Monoclinic Ag2Au3In from first principles

This crystal was derived from Ag5In (R32; itself a constructed crystal) by replacing 60% of the Ag by Au in an ordered pattern.

How was it computed?
We optimised the atoms and lattice with plane-wave r2SCAN in VASP, keeping the symmetry. For comparison we relaxed it with PBEsol (VASP) and the machine-learned potential SevenNet-l3i5.

Computing times, on virtual CPUs of a shared Intel Xeon server
Method | k-points | One run
r2SCAN (VASP) | 8×8×8 | not given
r2SCAN (GPAW) | 8×8×8 | 3.8 min on 8 CPUs
PBEsol (VASP) | 8×8×8 | not given
OFR2 (VASP) | 8×8×8 | not given
SevenNet-l3i5 | n/a | under 1 s on 1 CPU
One run is the wall time to compute the 6-atom cell from scratch, at fixed geometry with those k-points, plus any analysis of its bands, orbitals and charges, which differs between methods.

The density of states is a broadened average over interpolated bands, and can be 20% or more from the value at the Fermi level itself.

Where are the atoms?
The crystal is monoclinic (C2). Its primitive cell in extended XYZ format, in Å:
6
Lattice="2.5326 1.5347 4.8332 -2.5326 1.5347 4.8332 0 -2.9087 4.7841" pbc="T T T"
Au -0.031 0.025 2.42
Au -0.031 0.136 12.031
Au -0.815 1.535 4.833
Ag -0.808 -1.435 4.793
Ag -0.808 1.596 9.658
In -0.04 0.08 7.225

What does the calculation predict?
Formation energy (eV/atom): r2SCAN gives −0.121, PBEsol gives −0.114, SevenNet-l3i5 gives −0.109
Volume per atom (Å³): r2SCAN gives 18.07, PBEsol gives 17.46, SevenNet-l3i5 gives 18.74
Bulk modulus (GPa): SevenNet-l3i5 gives 97
Density of states within 0.4 eV of E_F (states/eV per atom): r2SCAN gives 0.30, PBEsol gives 0.31

It has no band gap in r2SCAN.

What is known of its stability?
At 0 K, SevenNet-l3i5 finds no imaginary vibration in a supercell of 48 atoms. Its r2SCAN energy of mixing from Ag5In and Au5In in the R32 structure is −50 meV/atom.